Relaxed structures: Pm-3m PrCd(111) on P21/c ZrO2(110)

3 cells of PrCd(111) on 2 of ZrO2(110), with [10-1] along [001]; the film is strained by +4.8% and −4.0% in the plane and −0.1% along its normal. The learned potential PET-MAD placed the film on the substrate, for up to three pairs of terminations. DFT then relaxed up to 6 Å on each side of the interface, with the rest of the substrate held and the rest of the film rigid, and the same atoms of each slab alone.

The interface (18 Cd, 80 O, 18 Pr and 40 Zr atoms), relaxed in r2SCAN+rVV10:
156
Lattice="5.3182 0 0 -1.6613 14.559 0 0 0 44.8" pbc="T T F"
O 2.781 4.173 7.175
O 0.261 4.269 7.23
O -0.569 11.549 7.23
O 1.95 11.453 7.175
O 3.083 7.166 7.305
O 2.252 14.445 7.305
O 1.305 0.494 7.511
Zr 1.434 2.585 7.549
O 0.474 7.774 7.511
Zr 0.604 9.865 7.549
Zr 1.537 5.926 7.676
Zr 0.707 13.206 7.676
O -0.242 2.266 8.67
O -1.073 9.546 8.67
Zr 4.104 4.085 8.803
Zr 3.273 11.365 8.803
Zr 4.939 0.221 8.957
Zr 4.108 7.501 8.957
O 2.435 2.708 9.2
O 1.604 9.987 9.2
O 0.057 5.817 9.266
O -0.774 13.097 9.266
O 2.694 5.721 9.382
O 1.864 13.001 9.382
O 3.739 0.65 10.73
O 2.908 7.93 10.73
O 1.086 0.74 10.811
O 0.255 8.019 10.811
O 4.097 3.644 10.9
O 3.266 10.924 10.9
Zr 1.443 6.253 11.041
Zr 0.613 13.533 11.041
Zr 2.371 2.401 11.245
Zr 1.54 9.68 11.245
O 1.438 4.216 11.484
O 0.607 11.496 11.484
O -0.305 5.966 12.213
O -1.136 13.246 12.213
Zr 4.959 0.512 12.522
Zr 4.128 7.791 12.522
Zr -0.304 3.964 12.715
Zr -1.135 11.244 12.715
O 2.354 6.591 12.821
O 1.523 13.871 12.821
O 0.927 2.185 12.929
O 0.097 9.465 12.929
O 3.587 2.24 12.982
O 2.756 9.519 12.982
O 3.727 4.419 14.376
O 1.068 4.474 14.429
O 2.897 11.699 14.376
O 0.238 11.753 14.429
O 4.96 0.068 14.537
O 4.129 7.347 14.537
Zr 2.3 2.695 14.644
Zr 1.469 9.974 14.644
Zr 2.355 6.147 14.836
Zr 1.524 13.427 14.836
O 2.301 0.693 15.145
O 1.47 7.972 15.145
O 0.525 2.43 15.851
O -0.305 9.709 15.851
Zr -0.359 4.255 16.16
Zr -1.19 11.535 16.16
Zr 0.526 0.428 16.353
Zr -0.304 7.708 16.353
O 3.184 3.055 16.459
O 2.354 10.335 16.459
O 0.927 5.928 16.568
O 3.587 5.983 16.621
O 0.097 13.208 16.568
O 2.756 13.263 16.621
O 4.558 0.883 18.014
O 3.727 8.162 18.014
O 1.899 0.938 18.067
O 1.068 8.217 18.067
O -0.358 3.811 18.175
O -1.189 11.09 18.175
Zr 2.3 6.438 18.282
Zr 1.469 13.717 18.282
Zr 3.185 2.611 18.474
Zr 2.355 9.89 18.474
O 2.301 4.436 18.783
O 1.47 11.716 18.783
O 0.493 6.168 19.439
O -0.283 13.461 19.527
Zr 0.467 0.72 19.796
Zr -0.364 8.006 19.798
Zr 0.527 4.175 19.951
Zr -0.288 11.434 19.987
O 3.132 6.846 20.136
O 2.376 14.058 20.1
O 1.743 2.381 20.191
O 0.939 9.664 20.233
O 4.402 2.447 20.251
O 3.583 9.746 20.288
O 4.503 4.649 21.543
O 3.759 11.932 21.634
O 1.848 4.611 21.652
O 1.098 11.919 21.721
O 0.405 0.445 21.844
O -0.282 7.561 21.773
Zr 3.106 2.906 21.897
Zr 2.344 10.206 22.011
Zr 2.403 13.66 22.125
Zr 3.245 6.325 22.159
O 3.064 0.896 22.392
O 2.519 8.23 22.653
Zr 0.364 4.488 23.308
O 1.463 2.687 23.448
O 0.506 9.861 23.359
Zr -0.317 11.768 23.392
Zr 0.719 7.675 23.547
Zr 1.428 0.582 23.636
O 4.005 3.342 23.65
O 1.854 5.922 23.786
O 4.559 6.175 23.811
O 3.19 10.739 23.791
O 0.995 13.404 23.809
O 3.722 13.522 23.807
Pr 4.096 9.264 25.416
Pr 2.575 3.67 25.508
Pr 2.459 13.216 25.753
Cd 5.022 1.923 26.466
Cd 1.905 7.205 26.829
Cd -0.269 11.83 26.97
Pr -0.55 5.351 27.759
Pr 2.06 0.563 27.896
Pr 2.266 10.188 28.075
Cd -0.391 8.493 28.826
Cd 2.049 3.696 28.909
Cd 2.952 13.457 29.002
Pr 4.695 2.093 30.025
Pr 2.276 6.829 30.09
Pr 0.067 11.739 30.146
Cd 1.97 0.354 31.144
Cd -0.357 5.207 31.144
Cd 2.635 10.06 31.144
Pr 2.191 3.589 32.254
Pr -0.135 8.442 32.254
Pr 2.857 13.295 32.254
Cd 4.795 1.934 33.435
Cd 2.469 6.787 33.435
Cd 0.142 11.64 33.435
Pr 2.084 0.267 34.466
Pr -0.242 5.12 34.466
Pr 2.749 9.973 34.466
Cd 2.359 3.466 35.819
Cd 0.032 8.319 35.819
Cd 3.024 13.172 35.819
Pr 4.971 1.794 36.765
Pr 2.645 6.647 36.765
Pr 0.318 11.5 36.765
Cd 2.312 0.088 37.616
Cd -0.014 4.941 37.616
Cd 2.978 9.794 37.616

The strained slab of Pm-3m PrCd(111) alone (18 Cd and 18 Pr atoms), relaxed in r2SCAN+rVV10:
36
Lattice="5.3182 0 0 -1.6613 14.559 0 0 0 25.6" pbc="T T F"
Pr 1.876 3.836 6.966
Pr -0.451 8.69 6.966
Pr 2.539 13.544 6.966
Cd 4.476 2.174 7.894
Cd 2.149 7.027 7.893
Cd -0.178 11.88 7.894
Pr 1.762 0.495 9.052
Pr -0.564 5.349 9.052
Pr 2.427 10.201 9.052
Cd 2.058 3.672 10.151
Cd -0.269 8.525 10.151
Cd 2.722 13.378 10.151
Pr 4.674 1.99 11.258
Pr 2.347 6.843 11.257
Pr 0.021 11.696 11.257
Cd 1.992 0.295 12.316
Cd -0.334 5.148 12.316
Cd 2.657 10.001 12.316
Pr 2.214 3.531 13.427
Pr -0.113 8.384 13.427
Pr 2.879 13.237 13.427
Cd 4.817 1.876 14.608
Cd 2.491 6.729 14.608
Cd 0.164 11.582 14.608
Pr 2.107 0.209 15.639
Pr -0.22 5.062 15.639
Pr 2.772 9.915 15.639
Cd 2.381 3.407 16.991
Cd 0.054 8.26 16.991
Cd 3.046 13.113 16.991
Pr 4.993 1.736 17.938
Pr 2.667 6.589 17.938
Pr 0.34 11.442 17.938
Cd 2.335 0.029 18.789
Cd 0.008 4.882 18.789
Cd 3 9.735 18.789

The interface (18 Cd, 80 O, 18 Pr and 40 Zr atoms), relaxed in r2SCAN+rVV10:
156
Lattice="5.3182 0 0 -1.6613 14.559 0 0 0 44.8" pbc="T T F"
O 2.781 4.173 7.145
O 1.95 11.453 7.145
O 0.261 4.269 7.2
O -0.569 11.549 7.2
O 3.083 7.166 7.275
O 2.252 14.445 7.275
O 1.305 0.494 7.481
Zr 1.434 2.585 7.519
O 0.474 7.774 7.481
Zr 0.604 9.865 7.519
Zr 1.537 5.926 7.645
Zr 0.707 13.206 7.645
O -0.242 2.266 8.64
O -1.073 9.546 8.64
Zr 4.104 4.085 8.773
Zr 3.273 11.365 8.773
Zr 4.939 0.221 8.926
Zr 4.108 7.501 8.926
O 2.435 2.708 9.169
O 0.057 5.817 9.236
O 1.604 9.987 9.169
O -0.774 13.097 9.236
O 2.694 5.721 9.351
O 1.864 13.001 9.351
O 3.739 0.65 10.699
O 2.908 7.93 10.699
O 1.086 0.74 10.781
O 0.255 8.019 10.781
O 4.097 3.644 10.87
O 3.266 10.924 10.87
Zr 1.443 6.253 11.011
Zr 0.613 13.533 11.011
Zr 2.371 2.401 11.215
Zr 1.54 9.68 11.215
O 1.438 4.216 11.454
O 0.607 11.496 11.454
O -0.305 5.966 12.183
O -1.136 13.246 12.183
Zr 4.959 0.512 12.492
Zr 4.128 7.791 12.492
Zr -0.304 3.964 12.684
Zr -1.135 11.244 12.684
O 2.354 6.591 12.791
O 1.523 13.871 12.791
O 0.927 2.185 12.899
O 0.097 9.465 12.899
O 3.587 2.24 12.952
O 2.756 9.519 12.952
O 3.727 4.419 14.346
O 2.897 11.699 14.346
O 1.068 4.474 14.399
O 0.238 11.753 14.399
O 4.96 0.068 14.507
O 4.129 7.347 14.507
Zr 2.3 2.695 14.613
Zr 1.469 9.974 14.613
Zr 2.355 6.147 14.806
Zr 1.524 13.427 14.806
O 2.301 0.693 15.115
O 1.47 7.972 15.115
O 0.525 2.43 15.821
O -0.305 9.709 15.821
Zr -0.359 4.255 16.13
Zr -1.19 11.535 16.13
Zr 0.526 0.428 16.323
Zr -0.304 7.708 16.323
O 3.184 3.055 16.429
O 2.354 10.335 16.429
O 0.927 5.928 16.538
O 0.097 13.208 16.538
O 3.587 5.983 16.591
O 2.756 13.263 16.591
O 1.899 0.938 18.037
O 4.558 0.883 17.984
O 1.068 8.217 18.037
O 3.727 8.162 17.984
O -0.358 3.811 18.145
O -1.189 11.09 18.145
Zr 2.3 6.438 18.252
Zr 1.469 13.717 18.252
Zr 3.185 2.611 18.444
Zr 2.355 9.89 18.444
O 2.301 4.436 18.753
O 1.47 11.716 18.753
O 0.511 6.164 19.447
O -0.297 13.464 19.463
Zr -0.366 8.006 19.749
Zr 0.467 0.722 19.764
Zr 0.537 4.162 19.949
Zr -0.282 11.435 19.93
O 3.153 6.804 20.087
O 2.361 14.084 20.079
O 1.761 2.381 20.195
O 4.409 2.467 20.242
O 0.941 9.657 20.164
O 3.592 9.728 20.237
O 3.754 11.947 21.53
O 4.561 4.626 21.619
O 1.089 11.962 21.617
O 1.888 4.598 21.69
O -0.363 7.56 21.739
O 0.429 0.408 21.806
Zr 2.334 10.213 21.938
Zr 3.152 2.912 21.951
Zr 3.218 6.351 22.119
Zr 2.413 13.62 22.106
O 3.138 0.887 22.421
O 2.394 8.231 22.504
O 0.467 9.883 23.029
Zr -0.337 11.747 23.273
Zr 0.425 4.485 23.386
O 1.522 2.675 23.475
Zr 0.579 7.853 23.494
Zr 1.459 0.472 23.556
O 1.751 6.104 23.685
O 3.063 10.894 23.713
O 4.066 3.334 23.751
O 4.51 6.226 23.839
O 1.024 13.305 23.796
O 3.739 13.457 23.804
Pr 2.543 12.373 25.623
Pr 2.818 2.936 25.737
Cd 2.868 6.27 25.728
Cd -0.023 10.105 25.85
Cd 0.078 1.157 26.098
Pr 0.167 7.249 27.023
Cd 2.779 9.275 27.445
Cd 0.091 3.946 27.576
Cd 0.519 14.313 27.565
Pr 0.162 11.028 28.721
Pr 2.684 5.83 28.895
Pr 4.769 0.97 29.008
Cd 2.189 2.699 29.573
Cd 2.861 12.349 29.873
Cd 0.045 7.62 30.104
Pr -0.276 4.394 31.015
Pr 2.716 9.247 31.015
Pr 0.389 14.1 31.015
Cd 4.821 1.158 32.125
Cd 2.494 6.011 32.125
Cd 0.168 10.864 32.125
Pr 2.175 2.854 33.246
Pr -0.152 7.707 33.246
Pr 2.84 12.56 33.246
Cd -0.461 4.537 34.404
Cd 2.53 9.39 34.404
Cd 0.204 14.243 34.404
Pr 4.552 1.375 35.547
Pr 2.225 6.228 35.547
Pr -0.101 11.081 35.547
Cd 1.893 3.086 36.597
Cd -0.434 7.939 36.597
Cd 2.558 12.792 36.597
Pr 4.589 4.762 37.633
Pr 2.263 9.615 37.633
Pr -0.064 14.468 37.633

The strained slab of Pm-3m PrCd(111) alone (18 Cd and 18 Pr atoms), relaxed in r2SCAN+rVV10:
36
Lattice="5.3182 0 0 -1.6613 14.559 0 0 0 25.6" pbc="T T F"
Cd 5.102 0.994 6.951
Cd 2.784 5.837 6.957
Cd 0.447 10.694 6.96
Pr 2.443 2.701 7.793
Pr 0.124 7.553 7.79
Pr 3.107 12.416 7.785
Cd -0.158 4.367 8.713
Cd 2.84 9.226 8.703
Cd 0.506 14.072 8.72
Pr 4.898 1.158 10.035
Pr 2.572 6.015 10.035
Pr 0.248 10.86 10.035
Cd 2.971 12.521 11.047
Cd 2.305 2.815 11.053
Cd -0.021 7.666 11.054
Pr -0.286 4.468 12.17
Pr 2.706 9.321 12.17
Pr 0.379 14.174 12.17
Cd 4.811 1.232 13.28
Cd 2.484 6.085 13.28
Cd 0.158 10.938 13.28
Pr 2.165 2.928 14.401
Pr -0.162 7.781 14.401
Pr 2.83 12.634 14.401
Cd -0.471 4.61 15.559
Cd 2.521 9.463 15.559
Cd 0.194 14.316 15.559
Pr 4.542 1.448 16.702
Pr 2.216 6.302 16.702
Pr -0.111 11.155 16.702
Cd 1.883 3.16 17.752
Cd -0.444 8.013 17.752
Cd 2.548 12.866 17.752
Pr 4.579 4.836 18.788
Pr 2.253 9.689 18.788
Pr -0.074 14.542 18.788
